Relaxed structures: Fm-3m CdF2(110) on I-42d CaGeN2(001)

3 cells of CdF2(110) on 2 of CaGeN2(001), with [001] along [010]; the film is strained by +1.1% and −4.7% in the plane and +3.0% along its normal. The learned potential PET-MAD placed the film on the substrate, for up to three pairs of terminations. DFT then relaxed up to 6 Å on each side of the interface, with the rest of the substrate held and the rest of the film rigid, and the same atoms of each slab alone.

The interface (22 Ca, 30 Cd, 60 F, 22 Ge and 44 N atoms), relaxed in r2SCAN+rVV10:
178
Lattice="5.4352 0 0 0 10.8705 0 0 0 51.84" pbc="T T F"
N 0.778 1.96 6.583
N 0.778 7.395 6.583
Ca 2.791 2.735 6.968
Ca 2.791 8.17 6.968
Ge 0.262 0.447 7.256
Ge 0.262 5.882 7.256
N 1.355 4.582 7.968
N 1.355 10.017 7.968
N 4.088 0.88 8.058
N 4.088 6.315 8.058
Ca 0.104 2.784 8.904
Ge 2.734 5.411 8.927
Ca 0.104 8.219 8.904
Ge 2.734 10.846 8.927
N 3.634 4.009 9.746
N 3.634 9.444 9.746
N 1.813 1.285 9.883
N 1.813 6.72 9.883
Ca 5.413 0.003 10.707
Ge 2.728 2.687 10.7
Ca 5.413 5.439 10.707
Ge 2.728 8.123 10.7
N 1.351 3.634 11.549
N 1.351 9.069 11.549
N 4.066 1.784 11.623
N 4.066 7.22 11.623
Ca 2.718 0 12.467
Ge 0 2.718 12.467
Ca 2.718 5.435 12.467
Ge 0 8.153 12.467
N 0.928 1.359 13.35
N 4.507 4.076 13.35
N 0.928 6.794 13.35
N 4.507 9.512 13.35
Ge 0 0 14.233
Ca 2.718 2.718 14.233
Ge 0 5.435 14.233
Ca 2.718 8.153 14.233
N 4.076 0.928 15.117
N 1.359 4.507 15.117
N 4.076 6.364 15.117
N 1.359 9.942 15.117
Ge 2.718 0 16
Ca 0 2.718 16
Ge 2.718 5.435 16
Ca 0 8.153 16
N 1.789 1.359 16.884
N 3.646 4.076 16.884
N 1.789 6.794 16.884
N 3.646 9.512 16.884
Ca 0 0 17.767
Ge 2.718 2.718 17.767
Ca 0 5.435 17.767
Ge 2.718 8.153 17.767
N 4.076 1.789 18.65
N 1.359 3.646 18.65
N 4.076 7.224 18.65
N 1.359 9.081 18.65
Ca 2.718 0 19.534
Ge 0 2.718 19.534
Ca 2.718 5.435 19.534
Ge 0 8.153 19.534
N 0.916 1.324 20.337
N 4.518 4.077 20.413
N 4.491 9.516 20.377
N 0.893 6.803 20.526
Ca 2.62 2.739 21.184
Ge 5.383 0.033 21.267
Ca 2.747 8.17 21.344
Ge 5.431 5.371 21.383
N 3.981 1.037 22.007
N 1.299 9.976 22.147
N 4.023 6.226 22.254
N 1.331 4.465 22.356
Ca 0.042 8.057 22.847
Ge 2.692 0.054 22.93
Ge 2.671 5.425 23.244
Ca 5.325 2.656 23.351
N 3.701 9.514 23.519
N 1.701 1.341 23.883
N 1.871 6.979 23.927
N 3.326 4.169 24.562
Ge 3.048 8.211 24.591
Ge 2.811 2.36 24.883
Ca 0.068 10.431 25.025
N 4.302 1.511 25.372
N 4.561 7.778 25.438
Ca 0.494 6.011 25.53
F 1.956 9.175 25.793
F 1.873 2.74 26.546
Cd 3.418 4.493 26.842
F 2.1 6.342 27.131
Cd 3.939 1.126 27.415
Cd 3.944 8.02 27.436
F 5.286 10.093 27.389
F 4.987 5.879 27.62
F 4.806 3.127 27.895
F 2.324 0.891 28.987
F 2.576 4.418 29.035
F 2.482 8.309 29.107
Cd 1.144 6.309 29.219
Cd 0.99 2.753 29.329
F 5.159 8.088 29.345
F 5.013 0.913 29.42
Cd 0.934 9.983 29.353
F 0.053 4.608 29.936
F 2.289 2.707 31.205
Cd 3.708 4.543 31.245
F 2.276 6.357 31.162
F 2.277 10.005 31.211
Cd 3.666 0.916 31.307
Cd 3.657 8.171 31.285
F 5.043 9.954 31.282
F 5.023 2.645 31.368
F 4.976 6.457 31.417
F 2.318 0.922 33.229
F 4.986 0.922 33.228
Cd 0.935 2.733 33.229
F 2.318 4.546 33.229
F 4.986 4.546 33.228
Cd 0.935 6.357 33.229
F 2.318 8.169 33.229
F 4.986 8.169 33.228
Cd 0.935 9.98 33.229
Cd 3.652 0.921 35.187
F 2.268 2.734 35.186
F 5.036 2.734 35.187
Cd 3.652 4.545 35.187
F 2.268 6.357 35.186
F 5.036 6.358 35.187
Cd 3.652 8.168 35.187
F 2.268 9.981 35.186
F 5.036 9.981 35.187
F 2.318 0.922 37.145
F 4.986 0.922 37.144
Cd 0.935 2.733 37.145
F 2.318 4.546 37.145
F 4.986 4.546 37.144
Cd 0.935 6.357 37.145
F 2.318 8.169 37.145
F 4.986 8.169 37.144
Cd 0.935 9.98 37.145
Cd 3.652 0.921 39.103
F 2.268 2.734 39.102
F 5.036 2.734 39.103
Cd 3.652 4.545 39.103
F 2.268 6.357 39.102
F 5.036 6.358 39.103
Cd 3.652 8.168 39.103
F 2.268 9.981 39.102
F 5.036 9.981 39.103
Cd 0.935 2.734 41.024
Cd 0.935 6.357 41.024
Cd 0.935 9.981 41.024
F 2.321 0.922 41.054
F 4.983 0.922 41.056
F 2.321 4.545 41.054
F 4.983 4.546 41.056
F 2.321 8.169 41.054
F 4.983 8.169 41.056
F 2.288 2.734 42.969
F 5.019 2.734 42.968
F 2.288 6.357 42.969
F 5.019 6.357 42.968
F 2.288 9.981 42.969
F 5.019 9.981 42.968
Cd 3.653 0.922 43.11
Cd 3.653 4.546 43.11
Cd 3.653 8.169 43.11
Cd 0.936 2.736 44.805
Cd 0.936 6.36 44.805
Cd 0.936 9.983 44.805
F 2.248 0.924 45.005
F 5.056 0.925 45.011
F 2.248 4.547 45.005
F 5.056 4.549 45.011
F 2.248 8.171 45.005
F 5.056 8.172 45.011

The strained slab of Fm-3m CdF2(110) alone (30 Cd and 60 F atoms), relaxed in r2SCAN+rVV10:
90
Lattice="5.4352 0 0 0 10.8705 0 0 0 30.72" pbc="T T F"
F 2.284 2.702 6.526
F 4.906 2.701 6.528
F 2.283 6.325 6.527
F 4.908 6.325 6.527
F 2.283 9.948 6.526
F 4.906 9.949 6.528
Cd 3.595 0.89 6.729
Cd 3.595 4.514 6.729
Cd 3.596 8.136 6.729
Cd 0.877 2.701 8.434
Cd 0.877 6.325 8.434
Cd 0.877 9.948 8.434
F 2.243 0.89 8.553
F 4.947 0.889 8.553
F 2.243 4.513 8.552
F 4.948 4.513 8.552
F 2.243 8.137 8.553
F 4.948 8.136 8.553
Cd 3.594 0.89 10.503
F 2.207 2.702 10.464
F 4.982 2.702 10.464
Cd 3.595 4.514 10.503
F 2.207 6.326 10.464
F 4.982 6.326 10.465
Cd 3.595 8.137 10.504
F 2.207 9.948 10.464
F 4.981 9.95 10.464
F 2.26 0.89 12.423
F 4.928 0.89 12.423
Cd 0.877 2.701 12.424
F 2.26 4.514 12.423
F 4.928 4.514 12.423
Cd 0.877 6.325 12.424
F 2.26 8.137 12.423
F 4.928 8.137 12.423
Cd 0.877 9.948 12.424
Cd 3.594 0.889 14.382
F 2.211 2.702 14.381
F 4.978 2.702 14.381
Cd 3.594 4.513 14.382
F 2.211 6.325 14.381
F 4.978 6.326 14.381
Cd 3.594 8.136 14.382
F 2.211 9.949 14.381
F 4.978 9.949 14.381
F 2.26 0.89 16.339
F 4.928 0.89 16.339
Cd 0.877 2.701 16.34
F 2.26 4.514 16.339
F 4.928 4.514 16.339
Cd 0.877 6.325 16.34
F 2.26 8.137 16.339
F 4.928 8.137 16.339
Cd 0.877 9.948 16.34
Cd 3.594 0.889 18.298
F 2.211 2.702 18.297
F 4.978 2.702 18.297
Cd 3.594 4.513 18.298
F 2.211 6.325 18.297
F 4.978 6.326 18.297
Cd 3.594 8.136 18.298
F 2.211 9.949 18.297
F 4.978 9.949 18.297
F 2.263 0.89 20.249
Cd 0.877 2.702 20.219
F 2.263 4.513 20.249
Cd 0.877 6.325 20.219
F 2.263 8.137 20.249
Cd 0.877 9.949 20.219
F 4.925 0.89 20.251
F 4.925 4.514 20.251
F 4.925 8.137 20.251
F 2.23 2.702 22.163
F 4.961 2.702 22.162
F 2.23 6.325 22.163
F 4.961 6.325 22.162
F 2.23 9.949 22.163
F 4.961 9.949 22.162
Cd 3.596 0.89 22.305
Cd 3.596 4.514 22.305
Cd 3.596 8.137 22.305
Cd 0.879 2.704 24
Cd 0.879 6.328 24
Cd 0.879 9.951 24
F 2.191 0.892 24.2
F 4.998 0.893 24.206
F 2.191 4.515 24.2
F 4.998 4.517 24.206
F 2.191 8.139 24.2
F 4.998 8.14 24.206
